Relaxed structures from a DFT study of gaseous Htriaz; name: 1,3-diisopropyltriazene

They can include metastable forms and fragments. An ion may have rearranged or come apart. Learned potentials proposed many of the starting structures.

The neutral form of the molecule with SMILES CC(C)N=NNC(C)C (6 C, 15 H and 3 N atoms, singlet), relaxed in ωB97X-D3(BJ):
24
pbc="F F F"
C -2.471 -0.673 -1.858
C -2.176 -0.214 -0.432
C -2.686 1.201 -0.168
N -0.719 -0.224 -0.232
N -0.375 -1.017 0.655
N 0.949 -1.118 0.847
C 1.919 -0.158 0.322
C 3.312 -0.759 0.49
C 1.796 1.213 0.992
H -1.975 -0.01 -2.585
H -3.555 -0.657 -2.056
H -2.104 -1.698 -2.023
H -2.639 -0.915 0.285
H -3.774 1.26 -0.331
H -2.194 1.919 -0.844
H -2.475 1.507 0.869
H 1.154 -1.565 1.727
H 1.693 -0.049 -0.749
H 4.075 -0.078 0.086
H 3.392 -1.724 -0.033
H 3.544 -0.923 1.556
H 0.779 1.613 0.878
H 2.5 1.929 0.538
H 2.029 1.14 2.068

The cation of the molecule with SMILES CC(C)N=NNC(C)C (6 C, 15 H and 3 N atoms, charge +1, doublet), relaxed in ωB97X-D3(BJ):
24
pbc="F F F"
C -1.793 0.954 -2.26
C -1.934 0.014 -1.068
C -2.952 0.492 -0.036
N -0.604 -0.13 -0.44
N -0.359 -1.231 0.201
N 0.788 -1.338 0.853
C 1.883 -0.595 1.008
C 2.94 -1.161 1.9
C 2.119 0.73 0.348
H -1.476 1.96 -1.937
H -2.766 1.063 -2.76
H -1.071 0.57 -2.996
H -2.195 -0.998 -1.411
H -3.949 0.55 -0.498
H -2.694 1.495 0.34
H -3.009 -0.204 0.814
H 0.799 -2.236 1.329
H -0.024 0.692 -0.339
H 3.878 -1.289 1.334
H 2.658 -2.13 2.338
H 3.153 -0.455 2.72
H 1.476 1.522 0.771
H 1.979 0.686 -0.743
H 3.156 1.039 0.532

The anion of the molecule with SMILES CC(C)N=NNC(C)C (6 C, 15 H and 3 N atoms, charge -1, doublet), relaxed in ωB97X-D3(BJ):
24
pbc="F F F"
C -2.646 1.794 -0.352
C -2.199 0.324 -0.252
C -3.259 -0.515 0.464
N -0.938 0.172 0.444
N 0.057 0.64 -0.323
N 1.268 0.536 0.437
C 2.034 -0.649 0.038
C 2.617 -0.439 -1.359
C 3.134 -0.912 1.066
H -2.812 2.206 0.659
H -3.581 1.905 -0.936
H -1.849 2.381 -0.833
H -2.102 -0.055 -1.297
H -2.961 -1.576 0.483
H -4.248 -0.433 -0.024
H -3.357 -0.178 1.511
H 0.958 0.388 1.4
H 1.362 -1.534 0.003
H 3.33 0.404 -1.348
H 3.141 -1.345 -1.716
H 1.804 -0.191 -2.056
H 2.705 -1.105 2.064
H 3.797 -0.033 1.146
H 3.746 -1.786 0.783

The neutral form of the molecule with SMILES CC(C)N=N[NH] (3 C, 8 H and 3 N atoms, doublet), relaxed in ωB97X-D3(BJ):
14
pbc="F F F"
C -1.16 0.923 0.224
C -0.197 -0.118 -0.347
C -0.842 -1.491 -0.494
N 0.957 -0.245 0.568
N 1.91 0.501 0.306
N 2.798 0.954 1.067
H -0.672 1.906 0.312
H -1.506 0.619 1.224
H -2.039 1.029 -0.431
H 0.173 0.229 -1.327
H -1.182 -1.86 0.486
H -1.711 -1.437 -1.167
H -0.127 -2.219 -0.905
H 3.599 1.208 0.483

The cation of the molecule with SMILES CC(C)N=N[NH] (3 C, 8 H and 3 N atoms, charge +1, singlet), relaxed in ωB97X-D3(BJ):
14
pbc="F F F"
C -0.904 1.485 0.116
C 0.119 0.548 -0.505
C -0.424 -0.753 -1.06
N 1.169 0.267 0.588
N 1.387 -0.746 1.087
N 1.808 -1.762 1.524
H -0.429 2.382 0.538
H -1.491 0.978 0.896
H -1.594 1.803 -0.68
H 0.736 1.085 -1.242
H -1.01 -1.302 -0.307
H -1.1 -0.509 -1.893
H 0.372 -1.4 -1.46
H 1.362 -2.076 2.397

The anion of the molecule with SMILES CC(C)N=N[NH] (3 C, 8 H and 3 N atoms, charge -1, singlet), relaxed in ωB97X-D3(BJ):
14
pbc="F F F"
C -1.167 0.945 -0.299
C 0.009 -0.036 -0.424
C -0.497 -1.453 -0.705
N 0.815 -0.054 0.791
N 1.744 0.847 0.743
N 2.515 1.002 1.756
H -0.784 1.961 -0.115
H -1.801 0.663 0.56
H -1.797 0.964 -1.21
H 0.631 0.294 -1.282
H -1.088 -1.817 0.154
H -1.133 -1.494 -1.608
H 0.353 -2.142 -0.838
H 2.199 0.32 2.477

The neutral form of the molecule with SMILES C[CH]N=NNC(C)C (5 C, 12 H and 3 N atoms, doublet), relaxed in ωB97X-D3(BJ):
20
pbc="F F F"
C 3.873 0.508 1.193
C 2.75 -0.195 0.502
N 1.615 0.397 0.31
N 0.696 -0.36 -0.3
N -0.394 0.375 -0.541
C -1.638 -0.35 -0.774
C -2.178 -0.98 0.512
C -2.644 0.594 -1.426
H 4.177 -0.037 2.104
H 3.572 1.528 1.471
H 4.763 0.561 0.542
H 2.886 -1.231 0.154
H -0.44 1.247 -0.018
H -1.38 -1.153 -1.483
H -1.419 -1.634 0.966
H -2.446 -0.199 1.244
H -3.079 -1.58 0.306
H -2.247 1.006 -2.366
H -2.882 1.436 -0.753
H -3.585 0.066 -1.643

The cation of the molecule with SMILES C[CH]N=NNC(C)C (5 C, 12 H and 3 N atoms, charge +1, singlet), relaxed in ωB97X-D3(BJ):
20
pbc="F F F"
C 3.957 0.602 0.998
C 2.78 -0.026 0.369
N 1.589 0.448 0.553
N 0.674 -0.3 -0.129
N -0.468 0.136 0.034
C -1.66 -0.485 -0.593
C -2.58 -0.971 0.524
C -2.3 0.55 -1.514
H 4.476 -0.152 1.615
H 3.684 1.473 1.605
H 4.672 0.891 0.208
H 2.912 -0.914 -0.27
H -0.574 0.967 0.635
H -1.257 -1.331 -1.168
H -2.08 -1.708 1.169
H -2.937 -0.132 1.142
H -3.46 -1.45 0.072
H -1.604 0.879 -2.3
H -2.65 1.428 -0.949
H -3.175 0.095 -2

The anion of the molecule with SMILES C[CH]N=NNC(C)C (5 C, 12 H and 3 N atoms, charge -1, singlet), relaxed in ωB97X-D3(BJ):
20
pbc="F F F"
C 3.293 -0.867 0.56
C 2.779 0.421 -0.017
N 1.529 0.798 0.113
N 0.707 0.036 0.784
N -0.597 0.667 0.785
C -1.389 0.245 -0.376
C -1.775 -1.225 -0.222
C -2.623 1.137 -0.501
H 2.746 -1.744 0.156
H 4.37 -1.001 0.355
H 3.131 -0.912 1.657
H 3.447 1.105 -0.553
H -0.414 1.665 0.669
H -0.783 0.346 -1.303
H -0.865 -1.823 -0.068
H -2.31 -1.596 -1.115
H -2.424 -1.354 0.662
H -3.229 1.079 0.42
H -2.337 2.192 -0.653
H -3.255 0.831 -1.354

The neutral form of the molecule with SMILES CC(C)N=[N] (3 C, 7 H and 2 N atoms, doublet), relaxed in ωB97X-D3(BJ):
12
pbc="F F F"
C 1.25 0.51 0.145
C -0.125 0.111 -0.361
C -0.663 -1.148 0.296
N -1.083 1.249 -0.009
N -1.662 1.845 -0.823
H 1.594 1.429 -0.334
H 1.968 -0.284 -0.074
H 1.227 0.669 1.226
H -0.13 0.018 -1.45
H 0.002 -1.988 0.081
H -1.659 -1.392 -0.077
H -0.719 -1.018 1.379

The cation of the molecule with SMILES CC(C)N=[N] (3 C, 7 H and 2 N atoms, charge +1, singlet), relaxed in ωB97X-D3(BJ):
12
pbc="F F F"
C 1.379 0.162 -0.295
C -0.024 -0.073 -0.531
C -0.782 -1.18 -0.004
N -0.99 1.827 1.138
N -1.389 2.585 1.812
H 1.632 1.225 -0.338
H 1.845 -0.258 -1.213
H 1.788 -0.35 0.573
H -0.517 0.563 -1.268
H -0.758 -1.899 -0.853
H -1.842 -0.943 0.111
H -0.342 -1.659 0.868

The anion of the molecule with SMILES CC(C)N=[N] (3 C, 7 H and 2 N atoms, charge -1, singlet), relaxed in ωB97X-D3(BJ):
12
pbc="F F F"
C 1.093 0.398 0.739
C 0.758 -0.533 -0.404
C -0.526 -1.274 -0.109
N -1.135 1.826 -1.473
N -1.739 2.036 -0.585
H 0.24 1.063 1.063
H 1.937 1.061 0.503
H 1.373 -0.153 1.651
H 0.67 0.029 -1.344
H -0.886 -1.846 -0.975
H -1.38 -0.613 0.219
H -0.405 -1.996 0.715

The neutral form of the molecule with SMILES C[C](C)N=NNC(C)C (6 C, 14 H and 3 N atoms, doublet), relaxed in ωB97X-D3(BJ):
23
pbc="F F F"
C -3.052 2.071 0.545
C -2.207 0.971 -0.025
C -2.871 -0.173 -0.741
N -0.917 1.059 0.133
N -0.218 0.04 -0.376
N 1.088 0.291 -0.24
C 1.986 -0.856 -0.298
C 3.408 -0.354 -0.533
C 1.877 -1.73 0.954
H -2.422 2.827 1.033
H -3.647 2.556 -0.249
H -3.771 1.669 1.28
H -2.48 -0.266 -1.767
H -3.961 -0.04 -0.78
H -2.643 -1.127 -0.239
H 1.305 1.034 0.421
H 1.658 -1.442 -1.171
H 3.743 0.278 0.307
H 4.108 -1.2 -0.613
H 3.469 0.241 -1.457
H 0.836 -2.051 1.106
H 2.511 -2.627 0.864
H 2.201 -1.17 1.848

The cation of the molecule with SMILES C[C](C)N=NNC(C)C (6 C, 14 H and 3 N atoms, charge +1, singlet), relaxed in ωB97X-D3(BJ):
23
pbc="F F F"
C -2.971 2.066 0.952
C -2.194 1.008 0.252
C -2.923 0.096 -0.677
N -0.916 0.961 0.538
N -0.253 0.008 -0.15
N 0.931 -0.054 0.2
C 1.895 -1.005 -0.399
C 3.007 -0.199 -1.065
C 2.389 -1.941 0.701
H -2.382 2.548 1.741
H -3.269 2.822 0.204
H -3.904 1.646 1.36
H -2.27 -0.451 -1.364
H -3.681 0.667 -1.233
H -3.473 -0.634 -0.057
H 1.236 0.596 0.94
H 1.308 -1.556 -1.148
H 3.561 0.402 -0.326
H 3.72 -0.894 -1.531
H 2.612 0.466 -1.847
H 1.56 -2.501 1.159
H 3.092 -2.664 0.264
H 2.926 -1.386 1.487

The anion of the molecule with SMILES C[C](C)N=NNC(C)C (6 C, 14 H and 3 N atoms, charge -1, singlet), relaxed in ωB97X-D3(BJ):
23
pbc="F F F"
C -2.892 -0.093 -0.911
C -1.876 0.999 -0.724
C -2.072 2.34 -1.38
N -0.827 0.815 0.034
N -0.679 -0.338 0.648
N 0.552 -0.286 1.409
C 1.712 -0.627 0.578
C 2.997 -0.276 1.328
C 1.662 -2.111 0.221
H -2.426 -1.008 -1.33
H -3.317 -0.412 0.063
H -3.717 0.221 -1.575
H -3.003 2.854 -1.054
H -2.131 2.278 -2.488
H -1.223 2.995 -1.125
H 0.666 0.69 1.687
H 1.683 -0.043 -0.367
H 3.037 -0.819 2.288
H 3.891 -0.542 0.738
H 3.044 0.805 1.549
H 0.692 -2.334 -0.248
H 2.477 -2.386 -0.474
H 1.75 -2.724 1.134
